Relaxed point defects in GaIn3N4 (I-42m)

Each is one defect in a periodic cell, named by the atoms that it adds and removes. Nearby atoms may have rearranged, and its site needn't be the most stable one. Unless it was free, the lattice is the bulk crystal's, which may come from another functional.

One N vacancy (Ga8In24N31, charge +1), loosely relaxed in r2SCAN+rVV10:
63
Lattice="-9.7294 0 0 0 -9.7294 0 -4.8647 -4.8647 9.6797" pbc="T T T"
Ga -4.869 -9.722 0.012
In -2.439 -7.291 0.013
Ga -9.721 -4.87 0.009
Ga -4.864 -4.863 0.003
In -7.291 -2.437 0.016
In -7.295 -7.296 0.063
N -3.737 -8.594 1.139
N -1.088 -6.035 1.149
N -8.599 -3.732 1.138
N -6.035 -1.086 1.15
N -1.142 -1.138 1.147
N -5.986 -5.982 1.159
N -3.744 -3.739 1.158
In -2.441 -9.713 2.431
In -7.34 -9.627 2.388
In -9.624 -7.345 2.379
In -4.852 -7.29 2.434
In -2.411 -4.88 2.422
In -7.29 -4.845 2.433
In -9.715 -2.436 2.43
In -4.882 -2.408 2.427
N -8.418 -10.991 3.672
N -3.556 -11.027 3.699
N -10.986 -8.414 3.666
N -6.163 -8.412 3.714
N -8.414 -6.166 3.705
N -3.546 -6.167 3.711
N -11.033 -3.552 3.694
N -6.17 -3.544 3.713
Ga -2.43 -12.157 4.834
Ga -7.297 -12.134 4.832
In -9.723 -9.723 4.85
In -4.868 -9.734 4.833
Ga -12.133 -7.293 4.827
In -9.738 -4.869 4.817
In -4.858 -4.856 4.828
Ga -7.292 -7.292 4.852
N -11.031 -11.027 5.974
N -6.166 -11.028 5.986
N -8.425 -8.418 5.986
N -3.532 -8.435 5.964
N -11.025 -6.162 5.978
N -6.159 -6.154 5.98
N -3.559 -3.557 5.971
N -8.457 -3.542 5.96
In -4.852 -12.156 7.249
In -4.863 -7.327 7.225
In -12.154 -4.852 7.241
In -7.337 -4.863 7.22
In -9.747 -12.152 7.274
In -12.153 -9.741 7.273
In -7.299 -9.729 7.262
In -9.732 -7.297 7.263
N -6.009 -13.462 8.528
N -13.454 -5.998 8.531
N -10.891 -13.459 8.574
N -13.453 -10.887 8.575
N -8.599 -10.856 8.552
N -10.859 -8.595 8.554
N -5.984 -8.603 8.55
N -8.607 -5.982 8.55
Ga -5.043 -5.04 9.507
In -7.327 -7.326 9.671

One Ga vacancy (Ga7In24N32, charge -3), loosely relaxed in r2SCAN+rVV10:
63
Lattice="-9.7294 0 0 0 -9.7294 0 -4.8647 -4.8647 9.6797" pbc="T T T"
In -7.308 -7.31 0.004
In -2.417 -2.418 0.005
N -3.753 -8.589 1.148
N -5.979 -5.978 1.13
N -1.137 -5.973 1.145
N -8.586 -3.749 1.146
N -3.749 -3.748 1.131
N -5.978 -1.14 1.143
N -8.49 -8.484 1.219
N -1.242 -1.236 1.22
In -2.418 -9.753 2.392
In -7.312 -9.707 2.386
In -9.704 -7.307 2.391
In -4.885 -7.294 2.42
In -7.293 -4.884 2.419
In -2.431 -4.843 2.419
In -9.75 -2.413 2.387
In -4.844 -2.432 2.419
N -8.411 -11.045 3.691
N -3.577 -11.035 3.729
N -11.041 -8.414 3.689
N -6.155 -8.425 3.724
N -8.421 -6.151 3.729
N -3.565 -6.161 3.701
N -11.032 -3.572 3.724
N -6.158 -3.569 3.702
Ga -12.156 -12.16 4.839
In -9.726 -9.73 4.799
In -4.866 -9.728 4.835
Ga -12.157 -7.297 4.834
Ga -7.294 -7.298 4.839
In -9.727 -4.86 4.834
Ga -7.291 -2.434 4.836
In -4.86 -4.866 4.867
N -3.559 -8.44 5.944
N -11.014 -6.166 5.946
N -11.02 -11.021 5.97
N -6.166 -11.018 5.952
N -8.434 -8.436 5.968
N -6.175 -6.177 5.982
N -8.436 -3.56 5.951
N -3.548 -3.551 5.978
In -12.157 -9.706 7.249
In -9.706 -12.159 7.252
In -4.879 -12.178 7.281
In -7.297 -9.748 7.253
In -9.748 -7.3 7.25
In -4.837 -7.281 7.281
In -12.175 -4.887 7.281
In -7.278 -4.845 7.283
N -10.835 -13.456 8.526
N -6.089 -13.365 8.458
N -13.452 -10.837 8.525
N -8.61 -10.845 8.543
N -10.839 -8.617 8.541
N -5.999 -8.62 8.526
N -13.363 -6.091 8.454
N -8.619 -6.003 8.526
In -7.277 -12.179 9.665
Ga -14.588 -9.728 9.677
Ga -9.726 -9.73 9.677
In -12.177 -7.28 9.655
Ga -9.726 -4.865 9.678

One Ga vacancy (Ga7In24N32, charge -2, atomic moments summing to 0.7 μB), loosely relaxed in r2SCAN+rVV10:
63
Lattice="-9.7294 0 0 0 -9.7294 0 -4.8647 -4.8647 9.6797" pbc="T T T"
In -2.407 -2.409 0
N -3.754 -8.592 1.142
N -5.992 -5.99 1.125
N -1.146 -5.971 1.134
N -8.59 -3.749 1.14
N -3.75 -3.749 1.12
N -5.973 -1.148 1.134
N -8.381 -8.383 1.337
N -1.263 -1.257 1.272
In -7.263 -9.78 2.433
In -2.444 -9.749 2.405
In -9.782 -7.266 2.432
In -4.874 -7.292 2.413
In -7.292 -4.874 2.412
In -2.44 -4.837 2.416
In -9.744 -2.435 2.399
In -4.837 -2.442 2.417
N -8.422 -11.055 3.699
N -3.59 -11.034 3.734
N -11.052 -8.429 3.696
N -6.164 -8.421 3.706
N -8.422 -6.165 3.705
N -3.565 -6.163 3.697
N -11.032 -3.581 3.726
N -6.162 -3.569 3.697
In -9.73 -9.735 4.81
In -4.871 -9.726 4.844
Ga -7.297 -7.299 4.84
Ga -2.436 -7.297 4.838
In -9.726 -4.866 4.839
Ga -7.29 -2.441 4.842
Ga -2.432 -2.434 4.835
In -4.861 -4.865 4.857
N -3.572 -8.429 5.949
N -11.009 -6.179 5.941
N -8.429 -3.573 5.95
N -11.026 -11.028 5.966
N -6.176 -11.015 5.95
N -8.433 -8.436 5.962
N -6.175 -6.176 5.973
N -3.552 -3.554 5.972
In -9.701 -12.161 7.238
In -12.16 -9.706 7.237
In -4.883 -12.177 7.264
In -7.299 -9.741 7.255
In -9.74 -7.304 7.252
In -4.843 -7.264 7.289
In -12.167 -4.886 7.258
In -7.266 -4.848 7.288
N -10.832 -13.464 8.517
N -6.081 -13.355 8.461
N -13.462 -10.836 8.517
N -8.616 -10.847 8.537
N -10.843 -8.623 8.535
N -5.998 -8.61 8.528
N -13.347 -6.075 8.459
N -8.611 -6.003 8.526
In -12.137 -12.141 9.607
In -7.289 -12.177 9.658
Ga -9.728 -9.733 9.665
Ga -4.863 -9.724 9.673
In -12.172 -7.292 9.653
Ga -9.721 -4.87 9.674

One In vacancy (Ga8In23N32, charge -3), relaxed in r2SCAN+rVV10:
63
Lattice="-9.7294 0 0 0 -9.7294 0 -4.8647 -4.8647 9.6797" pbc="T T T"
Ga -9.729 -9.731 0.02
Ga -4.864 -9.728 0
In -2.43 -7.301 0.014
Ga 0 -4.865 0
In -7.303 -2.428 0.016
N -8.588 -8.588 1.134
N -3.726 -8.619 1.138
N -5.993 -5.991 1.128
N -1.111 -6.004 1.135
N -8.624 -3.726 1.136
N -3.738 -3.735 1.129
N -6.004 -1.106 1.133
N -1.142 -1.141 1.135
In -4.846 -7.303 2.406
In -2.426 -4.884 2.405
In -7.305 -4.846 2.406
In -4.885 -2.424 2.405
In -7.348 -9.736 2.49
In -2.382 -9.725 2.49
In -9.735 -7.348 2.488
In -9.724 -2.382 2.492
N -11.132 -8.327 3.648
N -8.332 -11.127 3.652
N -3.579 -11.057 3.7
N -6.149 -8.404 3.698
N -8.404 -6.151 3.699
N -3.589 -6.14 3.694
N -11.057 -3.581 3.7
N -6.14 -3.59 3.692
In -4.865 -9.73 4.836
Ga -2.433 -7.294 4.816
In -9.73 -4.866 4.835
In -4.865 -4.864 4.834
Ga -7.293 -2.435 4.812
Ga -12.166 -12.168 4.869
Ga -7.291 -7.294 4.867
N -11.128 -11.12 6.019
N -6.151 -11.05 5.979
N -3.583 -8.406 5.978
N -8.338 -8.33 6.019
N -11.053 -6.146 5.981
N -6.137 -6.134 5.984
N -8.409 -3.579 5.976
N -3.597 -3.592 5.985
In -9.739 -12.108 7.182
In -12.113 -9.736 7.187
In -7.351 -9.719 7.183
In -9.722 -7.347 7.188
In -4.849 -12.153 7.271
In -4.883 -7.304 7.27
In -7.306 -4.881 7.269
In -12.156 -4.845 7.271
N -10.837 -13.457 8.541
N -8.593 -10.866 8.539
N -13.461 -10.836 8.541
N -10.868 -8.591 8.542
N -6.001 -8.622 8.541
N -13.469 -5.991 8.549
N -8.624 -5.998 8.542
N -5.992 -13.469 8.551
In -12.157 -12.155 9.656
Ga -9.728 -9.729 9.66
In -7.303 -7.302 9.655

One In vacancy (Ga8In23N32, charge -2, atomic moments summing to 0.7 μB), loosely relaxed in r2SCAN+rVV10:
63
Lattice="-9.7294 0 0 0 -9.7294 0 -4.8647 -4.8647 9.6797" pbc="T T T"
Ga -9.73 -9.729 0.016
Ga -4.874 -9.728 0
In -2.429 -7.301 0.021
Ga 0.001 -4.857 -0.001
N -8.598 -8.579 1.135
N -3.736 -8.619 1.133
N -5.994 -5.99 1.128
N -1.11 -5.994 1.132
N -8.611 -3.716 1.144
N -3.739 -3.734 1.13
N -6.016 -1.117 1.145
N -1.148 -1.13 1.137
In -4.844 -7.299 2.405
In -7.304 -4.862 2.406
In -2.431 -4.887 2.405
In -4.87 -2.425 2.407
In -7.319 -9.687 2.454
In -2.395 -9.713 2.488
In -9.745 -7.335 2.488
In -9.771 -2.413 2.453
N -8.26 -11.201 3.591
N -11.142 -8.317 3.644
N -3.575 -11.055 3.703
N -6.148 -8.405 3.702
N -8.404 -6.155 3.703
N -3.602 -6.128 3.696
N -11.054 -3.583 3.702
N -6.16 -3.57 3.685
In -4.858 -9.728 4.841
Ga -2.441 -7.287 4.814
In -9.73 -4.874 4.841
In -4.874 -4.856 4.842
Ga -7.288 -7.291 4.865
Ga -7.261 -2.469 4.878
Ga -12.17 -2.444 4.862
N -11.114 -11.141 6.02
N -6.147 -11.042 5.992
N -3.582 -8.403 5.977
N -8.325 -8.348 6.015
N -11.056 -6.148 5.979
N -6.146 -6.129 5.983
N -8.417 -3.584 5.992
N -3.601 -3.583 5.982
In -9.736 -12.12 7.212
In -12.103 -9.73 7.172
In -7.34 -9.718 7.21
In -9.725 -7.356 7.172
In -4.844 -12.151 7.283
In -4.883 -7.297 7.265
In -7.307 -4.888 7.284
In -12.163 -4.846 7.265
N -10.851 -13.461 8.545
N -8.592 -10.866 8.547
N -13.447 -10.818 8.535
N -10.862 -8.595 8.533
N -5.997 -8.608 8.547
N -13.471 -5.988 8.55
N -8.641 -6.01 8.539
N -5.993 -13.466 8.554
In -12.16 -12.147 9.653
Ga -9.728 -9.728 9.662
In -12.163 -7.295 9.671
In -7.31 -7.298 9.654

One interstitial N atom (Ga8In24N33, charge +1, atomic moments summing to 1.5 μB), loosely relaxed in r2SCAN+rVV10:
65
Lattice="-9.7294 0 0 0 -9.7294 0 -4.8647 -4.8647 9.6797" pbc="T T T"
N -1.12 -6.06 1.033
N -8.536 -3.744 1.033
N -8.593 -8.593 1.107
N -3.745 -8.607 1.126
N -6.004 -6.003 1.107
N -3.806 -3.717 1.051
N -5.986 -1.119 1.126
N -1.151 -1.062 1.051
In -2.601 -5.059 2.146
In -9.536 -2.263 2.146
In -7.282 -9.704 2.393
In -2.432 -9.731 2.406
In -9.738 -7.302 2.381
In -4.891 -7.312 2.394
In -7.295 -4.856 2.381
In -4.864 -2.434 2.406
N -11.057 -3.538 2.967
N -8.438 -11.026 3.678
N -3.571 -11.025 3.706
N -11.043 -8.413 3.676
N -6.176 -8.419 3.678
N -8.414 -6.182 3.656
N -3.569 -6.156 3.678
N -6.182 -3.553 3.675
N -11.04 -3.556 4.261
In -9.749 -9.721 4.811
In -4.893 -9.703 4.822
Ga -7.287 -7.309 4.816
Ga -2.436 -7.292 4.816
In -4.876 -4.846 4.812
Ga -7.302 -2.431 4.816
Ga -2.593 -12.002 5.047
In -9.581 -5.015 4.986
N -6.195 -11.007 5.941
N -8.432 -8.424 5.938
N -3.588 -8.401 5.942
N -6.171 -6.164 5.938
N -11.046 -10.955 6.022
N -11.045 -6.199 5.99
N -8.396 -3.551 5.988
N -3.641 -3.548 6.022
In -9.74 -12.155 7.233
In -7.315 -9.718 7.243
In -4.878 -7.281 7.244
In -12.17 -4.854 7.234
In -4.931 -12.119 7.266
In -12.205 -9.666 7.266
In -9.713 -7.323 7.254
In -7.271 -4.882 7.254
N -10.858 -13.466 8.512
N -5.996 -13.466 8.503
N -13.474 -10.851 8.512
N -8.61 -10.861 8.519
N -10.859 -8.598 8.503
N -6.005 -8.591 8.526
N -13.463 -5.986 8.519
N -8.608 -5.986 8.516
Ga -4.852 -14.551 9.621
In -12.168 -12.158 9.634
In -7.328 -12.221 9.607
Ga -9.776 -9.745 9.622
Ga -4.867 -9.727 9.638
In -12.102 -7.266 9.609
In -7.309 -7.287 9.658
Ga -9.732 -4.861 9.656

One interstitial N atom (Ga8In24N33, charge +3), loosely relaxed in r2SCAN+rVV10:
65
Lattice="-9.7294 0 0 0 -9.7294 0 -4.8647 -4.8647 9.6797" pbc="T T T"
Ga -4.853 -9.729 0.001
In -7.31 -2.453 0.001
N -3.749 -8.6 1.136
N -1.155 -5.992 1.115
N -8.602 -3.747 1.134
N -3.723 -3.726 1.128
N -5.985 -1.157 1.123
N -1.176 -1.178 1.12
N -9.143 -8.608 1.163
N -8.002 -8.531 1.171
N -5.927 -5.93 1.18
In -2.457 -9.74 2.403
In -4.846 -7.296 2.433
In -7.298 -4.851 2.428
In -2.471 -4.823 2.43
In -9.729 -2.452 2.403
In -4.819 -2.481 2.434
In -6.982 -9.996 2.729
In -10.005 -6.999 2.723
N -8.447 -11.072 3.728
N -3.552 -11.039 3.7
N -11.081 -8.458 3.733
N -3.552 -6.162 3.703
N -8.414 -6.137 3.741
N -11.033 -3.551 3.694
N -6.163 -3.561 3.703
N -6.125 -8.406 3.755
In -9.725 -9.729 4.842
In -4.865 -4.868 4.843
Ga -12.156 -2.434 4.843
In -4.795 -9.753 4.896
Ga -7.307 -7.306 4.864
Ga -2.47 -7.273 4.876
In -9.753 -4.807 4.886
Ga -7.272 -2.471 4.868
N -11.032 -11.028 5.97
N -6.157 -11.038 5.975
N -8.436 -8.431 5.975
N -3.556 -8.412 5.984
N -11.04 -6.159 5.976
N -6.171 -6.17 5.97
N -8.42 -3.558 5.972
N -3.562 -3.563 5.969
In -4.852 -12.176 7.248
In -9.684 -12.138 7.205
In -12.138 -9.685 7.219
In -7.297 -9.74 7.243
In -9.742 -7.297 7.248
In -4.892 -7.338 7.223
In -12.176 -4.857 7.247
In -7.356 -4.9 7.207
N -10.835 -13.473 8.512
N -6.036 -13.473 8.502
N -13.459 -10.852 8.526
N -8.606 -10.853 8.54
N -10.858 -8.596 8.548
N -5.989 -8.623 8.536
N -13.476 -6.014 8.523
N -8.617 -5.995 8.54
In -11.833 -11.851 9.405
Ga -5.185 -5.17 9.379
In -7.342 -7.352 9.627
In -7.331 -12.171 9.67
Ga -14.584 -9.728 9.678
Ga -9.685 -9.683 9.669

One interstitial N atom (Ga8In24N33, charge -1), loosely relaxed in r2SCAN+rVV10:
65
Lattice="-9.7294 0 0 0 -9.7294 0 -4.8647 -4.8647 9.6797" pbc="T T T"
Ga -9.679 -9.685 0.007
Ga -4.839 -9.717 0
In -2.415 -7.274 0.014
Ga -9.713 -4.846 0
In -7.268 -2.422 0.016
N -3.715 -8.587 1.14
N -6.126 -6.127 1.106
N -1.107 -5.975 1.14
N -8.587 -3.717 1.139
N -5.971 -1.108 1.139
N -1.046 -1.046 1.14
N -8.587 -8.59 1.164
N -4.239 -4.254 1.502
N -3.154 -3.152 1.461
In -2.43 -9.758 2.422
In -7.271 -9.704 2.432
In -9.702 -7.276 2.431
In -4.834 -7.239 2.404
In -7.234 -4.836 2.403
In -9.756 -2.432 2.422
In -2.352 -4.865 2.499
In -4.859 -2.352 2.499
N -8.418 -11.012 3.693
N -11.009 -8.424 3.693
N -6.14 -8.393 3.704
N -8.389 -6.143 3.702
N -3.547 -10.955 3.816
N -3.515 -6.203 3.756
N -10.953 -3.549 3.812
N -6.194 -3.516 3.754
In -9.712 -9.716 4.834
Ga -7.272 -7.276 4.838
In -4.835 -4.841 4.781
Ga -12.132 -12.138 4.864
Ga -7.309 -12.123 4.856
In -4.858 -9.662 4.882
Ga -12.116 -7.314 4.855
In -9.664 -4.865 4.878
N -11.003 -11.004 6
N -6.173 -10.99 5.98
N -8.407 -8.408 5.974
N -3.52 -8.398 6.001
N -10.988 -6.18 5.98
N -6.136 -6.137 5.964
N -3.549 -3.554 5.973
N -8.404 -3.529 5.998
In -4.864 -12.141 7.223
In -4.811 -7.249 7.235
In -12.134 -4.871 7.225
In -7.245 -4.813 7.233
In -9.722 -12.166 7.258
In -12.16 -9.725 7.262
In -7.295 -9.707 7.273
In -9.702 -7.299 7.279
N -10.846 -13.48 8.525
N -5.959 -13.433 8.548
N -13.476 -10.852 8.524
N -8.595 -10.86 8.531
N -10.856 -8.602 8.536
N -5.926 -8.589 8.484
N -13.428 -5.966 8.549
N -8.581 -5.925 8.485
In -7.139 -7.143 9.541
In -12.219 -12.224 9.627
Ga -9.853 -9.862 9.654

One interstitial N atom (Ga8In24N33, charge -3), loosely relaxed in r2SCAN+rVV10:
65
Lattice="-9.7294 0 0 0 -9.7294 0 -4.8647 -4.8647 9.6797" pbc="T T T"
In -2.432 -7.297 0
In -7.298 -2.434 0
In -2.428 -2.437 0.207
N -3.923 -3.916 0.986
N -0.948 -0.942 0.985
N -3.72 -8.622 1.13
N -8.523 -8.528 1.125
N -6.067 -6.072 1.128
N -1.145 -5.972 1.132
N -8.623 -3.722 1.132
N -5.973 -1.146 1.131
In -2.447 -9.881 2.433
In -7.292 -9.748 2.399
In -9.744 -7.298 2.396
In -4.847 -7.304 2.401
In -7.297 -4.85 2.397
In -2.412 -4.721 2.441
In -9.873 -2.453 2.44
In -4.713 -2.418 2.434
N -2.41 -2.454 2.453
N -8.436 -11.048 3.678
N -11.047 -8.442 3.674
N -6.217 -8.379 3.672
N -8.375 -6.22 3.667
N -3.547 -6.159 3.68
N -6.153 -3.547 3.675
N -3.791 -10.804 3.956
N -10.8 -3.794 3.984
Ga -2.431 -2.434 4.606
In -9.71 -9.713 4.808
Ga -7.296 -7.3 4.848
Ga -2.429 -7.301 4.824
In -4.882 -4.884 4.809
Ga -7.294 -2.434 4.824
In -5.025 -9.571 4.97
In -9.559 -5.036 4.97
N -11.04 -11.036 5.879
N -3.558 -3.555 5.881
N -6.283 -10.988 6.022
N -8.426 -8.423 5.999
N -3.606 -8.313 6.021
N -10.982 -6.283 6.018
N -6.172 -6.17 5.998
N -8.313 -3.613 6.017
In -9.737 -12.204 7.125
In -4.855 -12.123 7.13
In -12.201 -9.74 7.13
In -12.12 -4.859 7.126
In -7.355 -9.719 7.356
In -9.717 -7.356 7.361
In -4.877 -7.242 7.355
In -7.24 -4.878 7.359
N -10.841 -13.483 8.472
N -5.925 -13.372 8.497
N -8.669 -10.955 8.495
N -13.478 -10.846 8.475
N -10.953 -8.671 8.498
N -13.37 -5.928 8.493
N -6.016 -8.58 8.588
N -8.575 -6.02 8.59
Ga -14.47 -14.476 9.607
In -12.158 -12.165 9.588
Ga -9.848 -9.854 9.609
Ga -14.588 -9.737 9.669
Ga -9.731 -4.864 9.669

One interstitial N atom (Ga8In24N33, charge +2, atomic moments summing to 0.7 μB), loosely relaxed in r2SCAN+rVV10:
65
Lattice="-9.7294 0 0 0 -9.7294 0 -4.8647 -4.8647 9.6797" pbc="T T T"
N -1.117 -6.046 1.049
N -8.594 -8.596 1.105
N -3.742 -8.61 1.125
N -6 -6.004 1.105
N -8.548 -3.751 1.051
N -3.795 -3.714 1.064
N -5.987 -1.122 1.125
N -1.15 -1.076 1.067
In -2.654 -5.124 2.098
In -9.467 -2.214 2.102
In -7.269 -9.691 2.39
In -2.437 -9.727 2.413
In -9.734 -7.312 2.381
In -4.899 -7.325 2.391
In -7.282 -4.863 2.383
In -4.87 -2.428 2.414
N -11.164 -3.432 3.001
N -8.4 -6.197 3.645
N -8.434 -11.021 3.677
N -3.581 -11.015 3.714
N -11.041 -8.413 3.674
N -6.171 -8.421 3.687
N -3.57 -6.159 3.676
N -6.182 -3.554 3.676
N -11.052 -3.541 4.206
In -9.743 -9.709 4.807
In -4.898 -9.695 4.837
Ga -7.278 -7.315 4.823
Ga -2.431 -7.297 4.814
In -4.883 -4.85 4.808
Ga -7.296 -2.431 4.815
In -9.53 -5.063 5.003
Ga -2.646 -11.948 5.085
N -6.194 -11.015 5.949
N -8.432 -8.423 5.943
N -3.576 -8.402 5.948
N -6.168 -6.163 5.942
N -11.038 -10.971 6.007
N -11.042 -6.183 5.975
N -8.41 -3.552 5.974
N -3.623 -3.555 6.01
In -9.74 -12.162 7.243
In -7.315 -9.72 7.244
In -4.873 -7.283 7.244
In -12.163 -4.857 7.244
In -4.927 -12.125 7.267
In -12.201 -9.674 7.267
In -9.716 -7.326 7.256
In -7.271 -4.885 7.254
N -10.859 -13.466 8.518
N -5.993 -13.469 8.508
N -13.477 -10.851 8.513
N -8.608 -10.865 8.521
N -10.86 -8.605 8.508
N -6.005 -8.59 8.523
N -13.461 -5.989 8.521
N -8.609 -5.989 8.516
Ga -4.846 -14.553 9.621
In -12.168 -12.157 9.634
In -7.327 -12.229 9.604
Ga -9.775 -9.751 9.619
Ga -4.871 -9.724 9.628
In -12.096 -7.268 9.605
In -7.306 -7.288 9.645
Ga -9.731 -4.864 9.657

One interstitial N atom (Ga8In24N33, charge -2, atomic moments summing to 0.8 μB), loosely relaxed in r2SCAN+rVV10:
65
Lattice="-9.7294 0 0 0 -9.7294 0 -4.8647 -4.8647 9.6797" pbc="T T T"
In -2.417 -2.452 0.19
N -3.894 -3.875 1.019
N -0.993 -0.973 1.015
N -3.718 -8.617 1.125
N -8.544 -8.546 1.118
N -6.048 -6.052 1.118
N -1.144 -5.981 1.124
N -8.613 -3.721 1.122
N -5.978 -1.146 1.127
In -2.434 -9.838 2.439
In -7.291 -9.742 2.394
In -9.74 -7.3 2.391
In -4.851 -7.304 2.392
In -7.294 -4.854 2.39
In -2.421 -4.784 2.438
In -9.81 -2.444 2.434
In -4.758 -2.43 2.442
N -2.332 -2.534 2.589
N -8.428 -11.039 3.685
N -11.04 -8.431 3.681
N -6.22 -8.374 3.66
N -8.375 -6.219 3.656
N -3.557 -6.168 3.687
N -6.166 -3.555 3.683
N -3.787 -10.807 3.874
N -10.805 -3.787 3.949
Ga -2.441 -2.425 4.646
In -9.713 -9.712 4.813
Ga -7.295 -7.3 4.84
Ga -2.431 -7.301 4.828
In -4.885 -4.884 4.814
Ga -7.296 -2.434 4.828
In -5.016 -9.577 4.932
In -9.556 -5.039 4.953
N -11.049 -11.034 5.884
N -3.562 -3.547 5.885
N -6.257 -10.99 6.005
N -8.426 -8.42 5.99
N -3.604 -8.338 6.008
N -10.992 -6.253 6.008
N -6.176 -6.169 5.992
N -8.342 -3.603 6.011
In -9.744 -12.189 7.149
In -12.133 -4.851 7.147
In -4.859 -12.127 7.152
In -12.196 -9.737 7.154
In -7.342 -9.715 7.334
In -9.715 -7.34 7.342
In -4.88 -7.252 7.336
In -7.254 -4.881 7.345
N -10.844 -13.48 8.481
N -5.942 -13.387 8.497
N -13.474 -10.851 8.486
N -8.661 -10.925 8.498
N -10.936 -8.652 8.497
N -13.398 -5.933 8.498
N -6.011 -8.585 8.583
N -8.573 -6.025 8.594
Ga -14.507 -14.495 9.614
In -12.158 -12.166 9.606
Ga -9.83 -9.817 9.615
In -7.302 -12.16 9.666
Ga -14.587 -9.738 9.668
In -12.162 -7.292 9.667
Ga -9.73 -4.866 9.669

One interstitial Ga atom (Ga9In24N32, charge +3), loosely relaxed in r2SCAN+rVV10:
65
Lattice="-9.7294 0 0 0 -9.7294 0 -4.8647 -4.8647 9.6797" pbc="T T T"
Ga -9.669 -9.724 0.01
Ga -4.908 -9.722 0.01
In -2.424 -7.583 0.006
In -7.288 -7.308 0.008
Ga -9.532 -4.859 0.009
Ga -5.048 -4.854 0.012
Ga -2.427 -4.857 0.004
In -7.29 -2.404 0.007
In -2.424 -2.126 0.006
N -8.599 -8.566 1.148
N -1.22 -5.933 1.092
N -3.628 -3.776 1.091
N -5.981 -1.146 1.15
N -3.772 -8.652 1.192
N -6.015 -6.002 1.165
N -8.566 -3.708 1.163
N -1.077 -1.059 1.194
In -7.288 -9.72 2.425
In -9.731 -7.291 2.437
In -4.866 -7.289 2.441
In -9.71 -2.423 2.441
In -4.845 -2.421 2.439
In -2.424 -9.719 2.492
In -7.29 -4.854 2.455
In -2.423 -4.856 2.728
N -3.524 -11.065 3.715
N -8.41 -11.018 3.704
N -11.051 -8.377 3.715
N -6.166 -8.422 3.704
N -8.445 -6.142 3.693
N -6.132 -3.568 3.693
N -3.605 -6.198 3.78
N -10.97 -3.515 3.779
In -9.749 -9.722 4.797
In -4.827 -9.719 4.795
Ga -7.301 -7.281 4.8
Ga -7.275 -2.431 4.8
Ga -12.138 -12.147 4.9
Ga -12.165 -7.297 4.901
In -9.694 -4.859 4.896
In -4.884 -4.853 4.894
N -6.103 -11.059 5.917
N -8.477 -8.378 5.918
N -10.996 -11.003 6.004
N -3.585 -8.435 6.004
N -6.186 -6.193 5.982
N -11.031 -6.149 5.993
N -3.549 -3.56 5.994
N -8.396 -3.514 5.982
In -7.289 -9.719 6.963
In -12.154 -9.72 7.244
In -7.29 -4.854 7.205
In -9.71 -12.153 7.258
In -4.846 -12.155 7.256
In -9.733 -7.286 7.256
In -4.869 -7.285 7.257
In -12.153 -4.856 7.273
N -5.938 -13.521 8.505
N -10.841 -13.431 8.548
N -13.43 -10.869 8.534
N -10.877 -8.572 8.534
N -13.466 -6.01 8.546
N -8.64 -5.919 8.503
N -8.5 -10.796 8.606
N -6.08 -8.645 8.606

One interstitial In atom (Ga8In25N32, charge +3), loosely relaxed in r2SCAN+rVV10:
65
Lattice="-9.7294 0 0 0 -9.7294 0 -4.8647 -4.8647 9.6797" pbc="T T T"
Ga -9.479 -4.866 0.002
In -2.431 -4.883 0.005
Ga -9.662 -0.002 0.001
Ga -4.928 -0.002 0
N -8.593 -8.591 1.144
N -3.739 -3.719 1.144
N -5.996 -1.141 1.145
N -3.788 -8.673 1.192
N -6.042 -6.022 1.157
N -1.115 -6.008 1.162
N -8.551 -3.699 1.16
N -1.08 -1.055 1.188
In -7.293 -9.73 2.427
In -4.88 -7.299 2.428
In -9.713 -2.424 2.429
In -2.432 -9.732 2.494
In -9.704 -7.34 2.463
In -7.297 -4.864 2.453
In -4.884 -2.398 2.461
In -2.431 -4.862 2.774
N -3.539 -11.061 3.716
N -8.416 -11.028 3.702
N -11.053 -8.404 3.716
N -6.172 -8.43 3.7
N -8.437 -6.156 3.692
N -6.152 -3.576 3.693
N -3.621 -6.22 3.776
N -10.967 -3.509 3.777
In -9.761 -9.746 4.797
In -4.83 -9.716 4.794
Ga -7.296 -7.283 4.795
Ga -7.29 -2.449 4.796
Ga -12.155 -12.147 4.885
Ga -12.163 -7.316 4.883
In -9.693 -4.877 4.874
In -4.896 -4.856 4.876
N -6.104 -11.077 5.899
N -8.492 -8.376 5.895
N -11.016 -11.018 5.987
N -3.579 -8.439 5.985
N -11.039 -6.157 5.969
N -6.186 -6.194 5.964
N -3.557 -3.57 5.972
N -8.408 -3.536 5.962
In -7.299 -9.727 6.907
In -9.75 -12.202 7.22
In -4.847 -12.165 7.24
In -12.162 -9.729 7.223
In -9.744 -7.288 7.239
In -4.844 -7.263 7.221
In -12.162 -4.866 7.249
In -7.296 -4.866 7.181
N -10.861 -13.459 8.534
N -5.933 -13.543 8.481
N -13.419 -10.89 8.515
N -8.612 -10.859 8.516
N -10.907 -8.562 8.51
N -5.995 -8.593 8.529
N -13.464 -6.002 8.531
N -8.656 -5.915 8.483
In -7.293 -12.521 9.674
In -12.161 -12.201 9.675
Ga -9.979 -9.722 9.675
In -12.161 -7.254 9.675
In -7.297 -6.958 9.671
